Relaxed structures: Fm-3m LiI(110) on Immm CsS(101)

3 cells of LiI(110) on 2 of CsS(101), with [1-1-2] along [010]; the film is strained by +0.3% and −0.8% in the plane and +0.2% along its normal. The learned potential PET-MAD placed the film on the substrate, for up to three pairs of terminations. DFT then relaxed up to 6 Å on each side of the interface, with the rest of the substrate held and the rest of the film rigid, and the same atoms of each slab alone.

The interface (20 Cs, 27 I, 27 Li and 20 S atoms), relaxed in r2SCAN+rVV10:
94
Lattice="4.2618 5.9651 0 -8.349 5.9651 0 0 0 53.76" pbc="T T F"
Cs -6.675 4.771 7.194
Cs -0.369 4.771 7.194
S 1.467 2.15 8.313
S -3.601 3.867 8.298
S 2.705 3.867 8.298
S -0.577 8.115 8.313
Cs -1.696 1.216 9.465
Cs -3.74 7.181 9.465
Cs -4.605 3.295 11.561
Cs 1.7 3.295 11.561
S -1.478 2.35 12.744
S -4.746 6.602 12.744
S 1.559 6.602 12.744
S -3.522 8.315 12.744
Cs -7.921 5.659 13.919
Cs -1.615 5.659 13.919
Cs -2.521 1.801 16.012
Cs -4.564 7.766 16.012
S 0.61 0.858 17.188
S -2.658 5.11 17.188
S 3.648 5.11 17.188
S -1.434 6.823 17.188
Cs -5.832 4.167 18.363
Cs 0.473 4.167 18.363
Cs -0.432 0.309 20.456
Cs -2.476 6.274 20.456
S -0.569 3.618 21.631
S -5.651 5.331 21.631
S 0.655 5.331 21.631
S -2.613 9.583 21.631
Cs -3.722 2.693 22.624
Cs -5.775 8.611 22.797
Cs -0.522 4.638 24.914
Cs -2.463 10.504 24.983
S -0.562 7.858 25.658
S 1.362 1.926 25.92
S -3.631 3.559 26.186
S -5.559 9.409 26.209
Cs 2.602 6.796 26.58
Li 1.241 3.222 28.006
Li -0.486 8.248 27.97
Cs -4.386 6.511 28.107
I -0.195 5.508 28.877
I -2.342 9.405 29.484
I 0.273 1.36 29.769
Li 1.974 6.386 30.409
Li -7.099 5.339 31.735
I -3.128 2.51 31.782
I -4.383 6.4 31.849
Li -1.757 7.653 31.819
I 2.565 4.286 31.863
Li -0.212 3.289 31.953
I -0.923 5.423 33.82
I 0.405 1.385 33.945
Li -3.744 4.484 33.877
Li 1.862 6.379 33.889
Li -5.1 8.302 33.89
I -2.299 9.412 33.937
I -3.072 2.419 36.03
Li -0.26 3.413 36.03
I 2.552 4.407 36.03
Li -7.247 5.402 36.03
I -4.434 6.396 36.03
Li -1.622 7.39 36.03
I 0.421 1.425 38.146
Li -3.753 4.407 38.146
I -0.941 5.402 38.146
Li 1.871 6.396 38.146
Li -5.116 8.384 38.146
I -2.304 9.378 38.146
I -3.072 2.419 40.261
Li -0.26 3.413 40.261
I 2.552 4.407 40.261
Li -7.247 5.402 40.261
I -4.434 6.396 40.261
Li -1.622 7.39 40.261
Li -3.764 4.41 42.262
Li 1.86 6.398 42.262
Li -5.127 8.387 42.262
I 0.414 1.422 42.351
I -0.948 5.398 42.351
I -2.311 9.375 42.351
I -3.082 2.42 44.392
I 2.542 4.408 44.392
I -4.445 6.396 44.392
Li -0.265 3.418 44.677
Li -7.251 5.407 44.677
Li -1.627 7.395 44.677
Li -3.74 4.417 46.185
Li 1.884 6.405 46.185
Li -5.103 8.393 46.185
I 0.433 1.433 46.612
I -0.93 5.409 46.612
I -2.292 9.386 46.612

The strained slab of Fm-3m LiI(110) alone (27 I and 27 Li atoms), relaxed in r2SCAN+rVV10:
54
Lattice="4.2618 5.9651 0 -8.349 5.9651 0 0 0 30.24" pbc="T T F"
I 0.413 1.429 6.657
I -0.95 5.406 6.657
I -2.312 9.382 6.657
Li -3.763 4.413 7.082
Li 1.861 6.402 7.082
Li -5.125 8.39 7.082
Li -0.267 3.419 8.592
Li -7.253 5.408 8.592
Li -1.629 7.396 8.592
I -3.08 2.425 8.871
I 2.544 4.413 8.871
I -4.443 6.402 8.871
I 0.411 1.427 10.913
I -0.951 5.404 10.913
I -2.314 9.38 10.913
Li -3.763 4.414 10.997
Li 1.861 6.402 10.997
Li -5.126 8.39 10.997
I -3.082 2.421 13.002
Li -0.269 3.415 13.002
I 2.543 4.409 13.002
Li -7.256 5.404 13.002
I -4.444 6.398 13.002
Li -1.632 7.392 13.002
I 0.412 1.427 15.118
Li -3.763 4.409 15.118
I -0.951 5.404 15.118
Li 1.861 6.398 15.118
Li -5.125 8.386 15.118
I -2.313 9.38 15.118
I -3.082 2.421 17.233
Li -0.269 3.415 17.233
I 2.543 4.409 17.233
Li -7.256 5.404 17.233
I -4.444 6.398 17.233
Li -1.632 7.392 17.233
Li -3.774 4.412 19.234
Li 1.85 6.4 19.234
Li -5.136 8.389 19.234
I 0.404 1.424 19.323
I -0.958 5.4 19.323
I -2.32 9.377 19.323
I -3.092 2.422 21.363
I 2.532 4.41 21.363
I -4.454 6.398 21.363
Li -0.274 3.42 21.649
Li -7.261 5.409 21.649
Li -1.636 7.397 21.649
Li -3.75 4.419 23.157
Li 1.875 6.407 23.157
Li -5.112 8.395 23.157
I 0.423 1.435 23.584
I -0.939 5.411 23.584
I -2.302 9.388 23.584
